Relaxed structures: Fm-3m K2Se(111) on Fd-3m Si(100)

3 cells of K2Se(111) on 5 of Si(100), with [10-1] along [001]; the film is strained by +0.6% and −3.2% in the plane and +1.3% along its normal. The learned potential PET-MAD placed the film on the substrate, for up to three pairs of terminations. DFT then relaxed up to 6 Å on each side of the interface, with the rest of the substrate held and the rest of the film rigid, and the same atoms of each slab alone.

The interface (10 H, 30 K, 15 Se and 85 Si atoms), relaxed in r2SCAN+rVV10:
140
Lattice="3.8403 3.8403 0 -11.5209 7.6806 0 0 0 60.48" pbc="T T F"
H -1.918 1.659 7.934
H -5.758 5.5 7.934
H -1.917 5.5 7.934
H -9.598 9.34 7.934
H -5.758 9.34 7.934
H -1.926 3.691 9.084
H 1.915 3.691 9.084
H -9.606 7.531 9.084
H -5.766 7.531 9.084
H -1.926 7.531 9.084
Si -1.92 2.223 9.307
Si 1.92 2.223 9.307
Si -5.761 6.063 9.307
Si -1.92 6.063 9.307
Si -5.761 9.904 9.307
Si -0.001 1.895 10.599
Si -7.682 5.736 10.599
Si -3.842 5.736 10.599
Si -0.001 5.736 10.599
Si -7.682 9.576 10.599
Si -3.84 3.818 11.955
Si 0 3.818 11.955
Si -7.68 7.658 11.955
Si -3.84 7.658 11.955
Si -7.68 11.498 11.955
Si -5.761 3.842 13.311
Si -1.921 3.842 13.311
Si 1.92 3.842 13.311
Si -9.601 7.683 13.311
Si -5.761 7.683 13.311
Si -1.92 1.92 14.666
Si 1.92 1.92 14.666
Si -5.76 5.76 14.666
Si -1.92 5.76 14.666
Si -5.76 9.601 14.666
Si 0 1.92 16.023
Si -7.681 5.76 16.023
Si -3.84 5.76 16.023
Si 0 5.76 16.023
Si -7.681 9.601 16.023
Si 0 0 17.381
Si -3.84 3.84 17.381
Si 0 3.84 17.381
Si -7.681 7.681 17.381
Si -3.84 7.681 17.381
Si -5.76 3.84 18.739
Si -1.92 3.84 18.739
Si 1.92 3.84 18.739
Si -9.601 7.681 18.739
Si -5.76 7.681 18.739
Si -1.92 1.92 20.097
Si 1.92 1.92 20.097
Si -5.76 5.76 20.097
Si -1.92 5.76 20.097
Si -5.76 9.601 20.097
Si 0 1.92 21.455
Si -7.681 5.76 21.455
Si -3.84 5.76 21.455
Si 0 5.76 21.455
Si -7.681 9.601 21.455
Si 0 0 22.812
Si -3.84 3.84 22.812
Si 0 3.84 22.812
Si -7.681 7.681 22.812
Si -3.84 7.681 22.812
Si -5.76 3.84 24.17
Si -1.92 3.84 24.17
Si 1.92 3.84 24.17
Si -9.601 7.681 24.17
Si -5.76 7.681 24.17
Si -1.92 1.92 25.528
Si 1.92 1.92 25.528
Si -5.76 5.76 25.528
Si -1.92 5.76 25.528
Si -5.76 9.601 25.528
Si 0.005 1.859 26.815
Si 0.004 5.741 26.904
Si -7.685 5.756 26.893
Si -3.845 5.878 26.858
Si -7.689 9.565 26.965
Si -3.834 3.948 28.124
Si 0.04 3.711 28.196
Si -0.035 0.036 28.267
Si -7.689 7.593 28.344
Si -3.874 7.745 28.346
Si -1.939 3.78 29.477
Si 1.894 3.817 29.643
Si -5.713 4.045 29.607
Si -9.661 7.719 29.666
Si -5.778 7.633 29.809
Si -0.897 5.828 29.917
Si -2.643 1.977 30.836
Si -6.683 9.636 30.913
Si -4.736 5.695 30.989
Si -9.134 9.604 31.01
K -7.581 6.824 32.227
K -1.993 5.456 32.731
K -0.587 0.743 32.774
Se -5.268 4.974 33.389
Se -6.357 9.697 33.363
Se 0.084 3.579 34.111
K -4.226 7.728 34.632
K -9.317 9.084 34.612
K -2.905 2.671 34.714
K -5.101 4.835 36.899
K -6.41 9.984 36.901
K 0.005 3.579 37.159
Se -2.96 2.698 38.052
Se -4.24 7.818 38.052
Se -9.36 9.098 38.052
K -0.81 0.548 39.187
K -2.09 5.668 39.187
K -7.21 6.948 39.187
K -2.975 2.715 41.382
K -4.255 7.835 41.382
K -9.376 9.115 41.382
Se -0.826 0.564 42.516
Se -2.106 5.685 42.516
Se -7.227 6.965 42.516
K 0.044 3.534 43.651
K -5.077 4.815 43.651
K -6.357 9.935 43.651
K -0.842 0.581 45.846
K -2.122 5.702 45.846
K -7.242 6.982 45.846
Se 0.027 3.551 46.98
Se -5.093 4.831 46.98
Se -6.373 9.952 46.98
K -2.943 2.681 48.115
K -4.223 7.801 48.115
K -9.344 9.082 48.115
K 0.008 3.583 50.287
K -5.112 4.864 50.287
K -6.392 9.984 50.287
Se -2.967 2.711 51.451
Se -4.247 7.832 51.451
Se -9.368 9.112 51.451
K -0.824 0.566 52.568
K -2.104 5.687 52.568
K -7.224 6.967 52.568

The strained slab of Fm-3m K2Se(111) alone (30 K and 15 Se atoms), relaxed in r2SCAN+rVV10:
45
Lattice="3.8403 3.8403 0 -11.5209 7.6806 0 0 0 33.6" pbc="T T F"
K -0.841 0.591 6.751
K -2.121 5.711 6.751
K -7.241 6.991 6.751
Se 0.025 3.563 7.878
Se -5.095 4.843 7.878
Se -6.375 9.964 7.878
K -2.944 2.695 9.036
K -4.225 7.815 9.036
K -9.345 9.095 9.036
K 0.006 3.59 11.216
K -5.115 4.87 11.216
K -6.395 9.991 11.216
Se -2.964 2.719 12.332
Se -4.244 7.84 12.332
Se -9.365 9.12 12.332
K -0.814 0.569 13.467
K -2.094 5.689 13.467
K -7.215 6.97 13.467
K -2.98 2.736 15.663
K -4.26 7.856 15.663
K -9.38 9.136 15.663
Se -0.831 0.586 16.797
Se -2.111 5.706 16.797
Se -7.231 6.986 16.797
K 0.039 3.556 17.932
K -5.081 4.836 17.932
K -6.361 9.956 17.932
K -0.846 0.603 20.127
K -2.126 5.723 20.127
K -7.247 7.003 20.127
Se 0.023 3.573 21.261
Se -5.098 4.853 21.261
Se -6.378 9.973 21.261
K -2.948 2.703 22.396
K -4.228 7.823 22.396
K -9.348 9.103 22.396
K 0.004 3.605 24.568
K -5.116 4.885 24.568
K -6.396 10.005 24.568
Se -2.972 2.733 25.732
Se -4.252 7.853 25.732
Se -9.372 9.133 25.732
K -0.828 0.588 26.849
K -2.109 5.708 26.849
K -7.229 6.988 26.849
